RhClIBr (C2)

RhClIBr was derived from RhClI2 (C2/m; itself a constructed crystal) by replacing 50% of the I by Br in an ordered pattern.

VASP relaxed the cell in HSE06+D3, with PBE PAW potentials (Cl, Br, Rh_pv, I_GW), a 450 eV cutoff, Gaussian smearing of 0.02 eV, 25% exact exchange screened at 0.2 1/Å, and energies, forces and stresses corrected to twice the k-points along each axis by r2SCAN's change. A copy was also relaxed with r2SCAN+D3(BJ) (our DFT code) and the machine-learned potential MACE-MPA-0+D3(BJ).

Computing times, on virtual CPUs of a shared AMD EPYC server
Method | k-points | One run
HSE06+D3 (VASP) | 2×2×2 | not given
r2SCAN+D3(BJ) (our DFT code) | 5×5×4 | 1.8 min on 1 CPU
r2SCAN+D3(BJ)-ATM (our DFT code) | 5×5×4 | 58 s on 1 CPU
SCAN+rVV10 (VASP) | 5×5×4 | not given
DD-PBE0 (our DFT code) | 3×3×2 | 76 s on 1 CPU
MACE-MPA-0+D3(BJ) | n/a | under 1 s on 1 CPU
One run is the wall time to compute the 8-atom cell from scratch, at fixed geometry with those k-points, plus any analysis of its bands, orbitals and charges, which differs between methods. One run of DD-PBE0 (our DFT code) leaves out the run for its permittivity. Semilocal runs correct the energies, forces and stresses of HSE06+D3 (VASP) for a coarse k-mesh, and a single run's time leaves them out.

Spin-orbit coupling is left out of the properties listed below, though the crystal holds I. The formation energy's elemental references include the Br2 molecule and the I2 molecule. HSE06+D3 (VASP): In tests on layered crystals, this functional mostly had a layer's own lattice within 1%, but put the layers 2 to 3% too far apart. The HSE06+D3 k-mesh is coarse, which can put its gap about 0.1 eV off.

Property | Method and value
Band gap (eV) | HSE06+D3 gives 2.37, r2SCAN+D3(BJ) gives 1.28
Formation energy (eV/atom) | r2SCAN+D3(BJ) gives −0.759, MACE-MPA-0+D3(BJ) gives −0.732
Volume per atom (Å³) | HSE06+D3 gives 28.11, r2SCAN+D3(BJ) gives 27.53, MACE-MPA-0+D3(BJ) gives 26.70
Bulk modulus (GPa) | MACE-MPA-0+D3(BJ) gives 25

In HSE06+D3 the gap is indirect; the conduction edge is mainly Rh d.

At 0 K, HSE06+D3 finds no imaginary vibration at the zone centre. Its HSE06+D3 energy of mixing from RhClI2 and RhClBr2 in the C2/m structure is +6 meV/atom.

The crystal is monoclinic, C2 (No. 5), with a = 6.463 Å, b = 10.851 Å, c = 6.666 Å, β = 105.9°. Its sites are Cl 4c (0.195, 0.0024, 0.206); Rh 2a (0, 0.1625, 0), 2a (0, 0.8386, 0); Br 4c (0.235, 0.3237, 0.208); I 4c (0.236, 0.6734, 0.239).